Relaxed structures: I4/mmm Mn2Au(001) on Pmn21 Ag3AsS4(110)

6 cells of Mn2Au(001) on 1 of Ag3AsS4(110), with [010] along [001]; the film is strained by +4.9% and −0.8% in the plane and −2.2% along its normal. The learned potential PET-MAD placed the film on the substrate, for up to three pairs of terminations. DFT then relaxed up to 6 Å on each side of the interface, with the rest of the substrate held and the rest of the film rigid, and the same atoms of each slab alone.

The interface (30 Ag, 10 As, 18 Au, 36 Mn and 40 S atoms), relaxed in r2SCAN+rVV10:
134
Lattice="6.5578 0 0 0 10.4021 0 0 0 50.4" pbc="T T F"
S 2.798 2.769 6.772
S 5.921 5.579 7.312
Ag 0.498 3.378 7.429
Ag 3.591 4.848 7.852
S 2.797 9.885 7.858
S 5.715 1.354 8.169
As 3.52 1.472 8.365
Ag 0.576 9.774 8.873
As 0.047 6.075 9.314
S 2.232 6.231 9.373
S 5.712 8.028 9.81
Ag 3.195 8.555 9.888
Ag 0.325 2.278 10.257
S 2.84 2.079 10.396
S 5.893 4.583 10.764
Ag 3.326 4.545 10.958
Ag 6.533 8.968 11.99
S 2.553 8.712 12.274
Ag 3.615 0.571 12.376
S 6.068 1.024 12.373
Ag 0.336 5.274 12.928
S 2.789 5.317 13.379
S 5.651 7.382 13.75
As 3.467 7.378 13.754
As 0.188 1.609 14.384
S 2.372 1.605 14.388
S 6.068 3.67 14.758
Ag 3.615 3.713 15.21
S 2.789 7.963 15.765
Ag 0.336 8.416 15.762
S 5.832 0.275 15.863
Ag 3.254 0.018 16.147
Ag 6.533 4.303 17.164
S 2.553 4.047 17.448
Ag 3.615 6.307 17.549
S 6.068 6.761 17.546
Ag 0.336 0.608 18.102
S 2.789 0.652 18.553
As 3.467 2.713 18.927
S 5.651 2.716 18.923
As 0.188 7.345 19.558
S 2.372 7.342 19.561
S 6.068 9.406 19.932
Ag 3.615 9.45 20.383
S 2.789 3.297 20.939
Ag 0.336 3.75 20.936
S 5.832 6.011 21.037
Ag 3.254 5.755 21.321
Ag 6.533 10.039 22.337
S 2.553 9.783 22.621
Ag 3.615 1.642 22.722
S 6.068 2.095 22.719
Ag 0.336 6.345 23.275
S 2.789 6.388 23.726
As 3.467 8.449 24.1
S 5.651 8.453 24.097
As 0.188 2.679 24.731
S 2.372 2.676 24.735
S 6.068 4.74 25.105
Ag 3.615 4.784 25.556
S 2.789 9.033 26.112
Ag 0.336 9.487 26.109
S 5.832 1.345 26.21
Ag 3.259 1.072 26.474
Ag 0.141 5.467 27.517
S 2.669 5.519 27.693
Ag 3.836 7.698 28.107
S 6.282 7.969 28.113
Ag 0.127 1.508 28.632
S 2.655 1.958 28.781
S 5.58 3.795 29.001
As 3.311 4.05 29.231
As 0.253 9.47 29.691
S 2.588 9.126 29.862
Ag 1.726 1.06 31.081
Ag 1.469 7.334 31.225
Ag 4.926 4.177 31.372
S 4.807 0.816 31.788
S 4.799 7.329 31.774
S 1.41 4.285 31.855
Mn 3.168 9.317 32.335
Mn 6.422 9.349 32.402
Mn 6.507 2.4 32.666
Mn 3.215 2.523 32.719
Mn 3.157 5.79 32.712
Mn 6.446 5.862 32.779
Mn 1.551 0.65 33.951
Mn 1.529 7.623 34.006
Mn 4.814 0.675 34.106
Mn 4.835 4.139 34.141
Mn 4.798 7.59 34.101
Mn 1.528 4.134 34.18
Au 3.17 2.38 35.449
Au 6.471 2.367 35.437
Au 3.157 9.338 35.354
Au 6.467 9.339 35.358
Au 3.166 5.885 35.452
Au 6.463 5.898 35.473
Mn 1.539 0.642 36.802
Mn 4.816 0.643 36.814
Mn 1.536 4.129 36.834
Mn 4.821 4.13 36.826
Mn 1.541 7.628 36.814
Mn 4.812 7.631 36.814
Mn 3.177 2.4 38.193
Mn 6.456 2.4 38.193
Mn 3.177 5.867 38.193
Mn 6.456 5.867 38.193
Mn 3.177 9.334 38.193
Mn 6.456 9.334 38.193
Au 1.538 0.666 39.587
Au 4.817 0.666 39.587
Au 1.538 4.133 39.587
Au 4.817 4.133 39.587
Au 1.538 7.601 39.587
Au 4.817 7.601 39.587
Mn 3.177 2.4 40.982
Mn 6.456 2.4 40.982
Mn 3.177 5.867 40.982
Mn 6.456 5.867 40.982
Mn 3.177 9.334 40.982
Mn 6.456 9.334 40.982
Mn 1.538 0.666 42.326
Mn 4.817 0.666 42.326
Mn 1.538 4.133 42.326
Mn 4.817 4.133 42.326
Mn 1.538 7.601 42.326
Mn 4.817 7.601 42.326
Au 3.177 2.4 43.72
Au 6.456 2.4 43.72
Au 3.177 5.867 43.72
Au 6.456 5.867 43.72
Au 3.177 9.334 43.72
Au 6.456 9.334 43.72

The strained slab of I4/mmm Mn2Au(001) alone (18 Au and 36 Mn atoms), relaxed in r2SCAN+rVV10:
54
Lattice="6.5578 0 0 0 10.4021 0 0 0 25.6" pbc="T T F"
Mn 3.193 2.394 7.258
Mn 6.472 2.394 7.258
Mn 3.193 5.861 7.258
Mn 6.472 5.861 7.258
Mn 3.193 9.329 7.258
Mn 6.472 9.329 7.258
Mn 1.553 0.66 8.575
Mn 4.832 0.66 8.575
Mn 1.553 4.128 8.575
Mn 4.832 4.128 8.575
Mn 1.553 7.595 8.575
Mn 4.832 7.595 8.575
Au 3.193 2.394 10.024
Au 6.472 2.394 10.024
Au 3.193 5.861 10.024
Au 6.472 5.861 10.024
Au 3.193 9.328 10.024
Au 6.472 9.328 10.024
Mn 1.553 0.66 11.404
Mn 4.832 0.66 11.404
Mn 1.553 4.127 11.404
Mn 4.832 4.127 11.404
Mn 1.553 7.595 11.404
Mn 4.832 7.595 11.404
Mn 3.193 2.394 12.775
Mn 6.472 2.394 12.775
Mn 3.193 5.861 12.775
Mn 6.472 5.861 12.775
Mn 3.193 9.329 12.775
Mn 6.472 9.329 12.775
Au 1.553 0.66 14.169
Au 4.832 0.66 14.169
Au 1.553 4.127 14.169
Au 4.832 4.127 14.169
Au 1.553 7.595 14.169
Au 4.832 7.595 14.169
Mn 3.193 2.394 15.563
Mn 6.472 2.394 15.563
Mn 3.193 5.861 15.563
Mn 6.472 5.861 15.563
Mn 3.193 9.329 15.563
Mn 6.472 9.329 15.563
Mn 1.553 0.66 16.907
Mn 4.832 0.66 16.907
Mn 1.553 4.127 16.907
Mn 4.832 4.127 16.907
Mn 1.553 7.595 16.907
Mn 4.832 7.595 16.907
Au 3.193 2.394 18.302
Au 6.472 2.394 18.302
Au 3.193 5.861 18.302
Au 6.472 5.861 18.302
Au 3.193 9.329 18.302
Au 6.472 9.329 18.302
